Relaxed structures: Im-3m W(100) on Pnma PdGe(101)

6 cells of W(100) on 2 of PdGe(101), with [021] along [010]; the film is strained by +4.5% and −3.9% in the plane and +0.2% along its normal. The learned potential PET-MAD placed the film on the substrate, for up to three pairs of terminations. DFT then relaxed up to 6 Å on each side of the interface, with the rest of the substrate held and the rest of the film rigid, and the same atoms of each slab alone.

The interface (Ge24Pd24W48), relaxed in r2SCAN+rVV10:
96
Lattice="-7.0367 0 0 -3.5183 -8.5411 0 0 0 38.4" pbc="T T F"
Ge -6.163 -4.045 7.188
Ge -2.644 -4.045 7.188
Ge -9.673 -7.684 7.711
Ge -6.154 -7.684 7.711
Pd -7.913 -5.831 7.982
Pd -4.395 -5.831 7.982
Pd -6.16 -1.659 8.116
Pd -2.642 -1.659 8.116
Pd -7.92 -8.333 9.579
Pd -4.402 -8.333 9.579
Pd -6.158 -4.162 9.664
Pd -2.64 -4.162 9.664
Ge -7.919 -2.298 9.736
Ge -4.401 -2.298 9.736
Ge -7.918 -5.888 10.42
Ge -4.399 -5.888 10.42
Ge -9.678 -8.034 11.357
Ge -6.16 -8.034 11.357
Ge -6.156 -3.061 12.023
Ge -2.638 -3.061 12.023
Pd -6.157 -5.551 12.227
Pd -2.639 -5.551 12.227
Pd -4.398 -1.252 12.196
Pd -0.88 -1.252 12.196
Pd -9.669 -8.075 13.82
Pd -6.162 -8.052 13.82
Pd -4.46 -3.751 13.825
Pd -7.837 -3.703 13.866
Ge -7.925 -6.213 13.977
Ge -4.387 -6.24 14.018
Ge -4.409 -1.294 14.659
Ge -0.89 -1.243 14.748
Ge -2.662 -3.349 15.675
Ge -6.1 -3.469 15.915
Ge -9.627 -7.058 16.227
Ge -6.267 -6.891 16.174
Pd -4.301 -5.142 16.349
Pd -8.082 -5.219 16.357
Pd -2.757 -0.848 16.419
Pd -6.056 -0.949 16.458
Pd -8.003 -2.704 17.54
Pd -4.481 -7.651 17.716
Pd -7.332 -7.441 18.431
Pd -5.431 -3.232 18.458
Ge -4.404 -5.626 18.932
Ge -8.427 -4.734 18.91
Ge -2.727 -1.591 18.871
Ge -6.593 -0.595 18.965
W -9.358 -6.771 20.321
W -5.276 -8.103 20.363
W -6.46 -5.311 20.408
W -3.471 -3.763 20.385
W -7.587 -2.539 20.377
W -4.63 -1.028 20.427
W -7.313 -7.438 21.891
W -4.37 -6.007 21.872
W -8.491 -4.607 21.901
W -5.537 -3.166 21.917
W -2.572 -1.727 21.904
W -6.73 -0.322 21.885
W -5.245 -8.141 23.493
W -9.365 -6.734 23.48
W -6.424 -5.303 23.494
W -3.486 -3.874 23.496
W -7.591 -2.46 23.499
W -4.662 -1.029 23.497
W -7.306 -7.437 25.045
W -4.374 -6.013 25.045
W -8.474 -4.595 25.049
W -2.614 -1.742 25.049
W -6.714 -0.32 25.047
W -5.542 -3.168 25.052
W -5.251 -8.15 26.65
W -9.356 -6.726 26.65
W -6.424 -5.303 26.65
W -3.492 -3.879 26.65
W -7.596 -2.456 26.65
W -4.665 -1.032 26.65
W -7.303 -7.437 28.195
W -4.371 -6.014 28.195
W -8.476 -4.59 28.195
W -5.544 -3.167 28.195
W -2.612 -1.743 28.195
W -6.716 -0.32 28.195
W -5.249 -8.149 29.845
W -9.354 -6.725 29.845
W -6.422 -5.302 29.845
W -3.49 -3.878 29.845
W -7.595 -2.455 29.845
W -4.663 -1.031 29.845
W -7.3 -7.44 31.243
W -4.368 -6.017 31.243
W -8.473 -4.593 31.243
W -5.541 -3.17 31.243
W -2.609 -1.746 31.243
W -6.713 -0.323 31.243

The strained slab of Im-3m W(100) alone (W48), relaxed in r2SCAN+rVV10:
48
Lattice="-7.0367 0 0 -3.5183 -8.5411 0 0 0 24" pbc="T T F"
W -5.396 -7.965 6.572
W -9.465 -7.011 6.588
W -6.124 -5.24 6.561
W -3.638 -3.694 6.572
W -7.705 -2.74 6.588
W -4.365 -0.969 6.561
W -8.471 -4.638 8.018
W -6.712 -0.367 8.018
W -7.317 -7.415 8.059
W -4.307 -6.013 8.076
W -5.558 -3.144 8.059
W -2.547 -1.743 8.076
W -5.228 -8.154 9.653
W -9.355 -6.749 9.686
W -6.409 -5.31 9.657
W -3.469 -3.884 9.653
W -7.596 -2.479 9.686
W -4.65 -1.04 9.657
W -7.285 -7.441 11.224
W -4.355 -6.017 11.228
W -8.461 -4.603 11.213
W -5.526 -3.171 11.224
W -2.595 -1.747 11.228
W -6.702 -0.332 11.213
W -5.237 -8.161 12.824
W -9.342 -6.737 12.824
W -6.41 -5.314 12.824
W -3.478 -3.89 12.824
W -7.583 -2.467 12.824
W -4.651 -1.043 12.824
W -7.289 -7.448 14.369
W -4.357 -6.025 14.369
W -8.462 -4.601 14.369
W -5.53 -3.178 14.369
W -2.598 -1.754 14.369
W -6.703 -0.331 14.369
W -5.236 -8.16 16.018
W -9.34 -6.736 16.018
W -6.408 -5.313 16.018
W -3.476 -3.889 16.018
W -7.581 -2.466 16.018
W -4.649 -1.042 16.018
W -7.286 -7.451 17.417
W -4.354 -6.028 17.417
W -8.459 -4.604 17.417
W -5.527 -3.181 17.417
W -2.595 -1.757 17.417
W -6.7 -0.334 17.417

The interface (Ge24Pd24W48), relaxed in r2SCAN+rVV10:
96
Lattice="-7.0367 0 0 -3.5183 -8.5411 0 0 0 38.4" pbc="T T F"
Ge -7.918 -6.925 7.296
Ge -4.4 -6.925 7.296
Pd -7.916 -4.455 7.417
Pd -4.398 -4.455 7.417
Pd -6.163 -0.175 7.435
Pd -2.645 -0.175 7.435
Ge -4.4 -1.985 7.925
Ge -0.882 -1.985 7.925
Ge -6.157 -4.09 9.028
Ge -2.639 -4.09 9.028
Ge -9.671 -7.685 9.643
Ge -6.153 -7.685 9.643
Pd -7.911 -5.926 9.894
Pd -4.393 -5.926 9.894
Pd -6.159 -1.669 9.916
Pd -2.641 -1.669 9.916
Pd -7.917 -8.387 11.485
Pd -4.399 -8.387 11.485
Pd -6.156 -4.158 11.526
Pd -2.638 -4.158 11.526
Ge -7.918 -2.331 11.667
Ge -4.399 -2.331 11.667
Ge -7.916 -5.903 12.341
Ge -4.398 -5.903 12.341
Ge -9.675 -8.044 13.268
Ge -6.157 -8.044 13.268
Ge -6.117 -3.053 13.898
Ge -2.66 -3.126 14.012
Pd -0.906 -1.258 14.032
Pd -6.127 -5.546 14.141
Pd -4.35 -1.268 14.112
Pd -2.695 -5.573 14.183
Pd -9.54 -8.04 15.694
Pd -6.215 -8.015 15.73
Pd -7.772 -3.666 15.711
Pd -4.534 -3.725 15.827
Ge -7.87 -6.147 15.948
Ge -4.444 -6.229 16.036
Ge -0.925 -1.181 16.438
Ge -4.301 -1.234 16.708
Ge -2.597 -3.226 17.495
Ge -9.832 -7.08 17.995
Ge -6.052 -3.478 18.016
Pd -8.093 -5.013 18.21
Pd -6.298 -0.947 18.192
Pd -4.094 -5.068 18.443
Pd -2.326 -0.888 18.455
Ge -6.803 -7.133 18.995
W -4.526 -7.716 20.201
W -2.876 -3.335 20.23
W -7.303 -2.301 20.183
W -9.021 -6.365 20.326
W -6.074 -4.939 20.306
W -4.393 -0.805 20.251
W -9.787 -8.518 21.838
W -6.878 -7.102 21.792
W -3.98 -5.63 21.787
W -8.08 -4.252 21.838
W -5.142 -2.829 21.759
W -2.199 -1.341 21.753
W -4.822 -7.787 23.368
W -8.943 -6.359 23.4
W -6.013 -4.946 23.411
W -3.077 -3.505 23.377
W -7.187 -2.103 23.367
W -4.236 -0.675 23.397
W -6.883 -7.081 24.948
W -5.13 -2.808 24.943
W -2.191 -1.38 24.941
W -9.814 -8.505 24.954
W -3.956 -5.657 24.951
W -8.063 -4.231 24.959
W -4.833 -7.788 26.547
W -8.937 -6.364 26.547
W -6.005 -4.941 26.547
W -3.074 -3.518 26.547
W -7.178 -2.094 26.547
W -4.246 -0.671 26.547
W -9.817 -8.499 28.093
W -6.885 -7.075 28.093
W -3.953 -5.652 28.093
W -8.057 -4.228 28.093
W -5.125 -2.805 28.093
W -2.194 -1.381 28.093
W -4.831 -7.787 29.742
W -8.936 -6.364 29.742
W -6.004 -4.94 29.742
W -3.072 -3.517 29.742
W -7.177 -2.093 29.742
W -4.245 -0.669 29.742
W -9.814 -8.502 31.141
W -6.882 -7.079 31.141
W -3.95 -5.655 31.141
W -8.054 -4.231 31.141
W -5.122 -2.808 31.141
W -2.19 -1.384 31.141
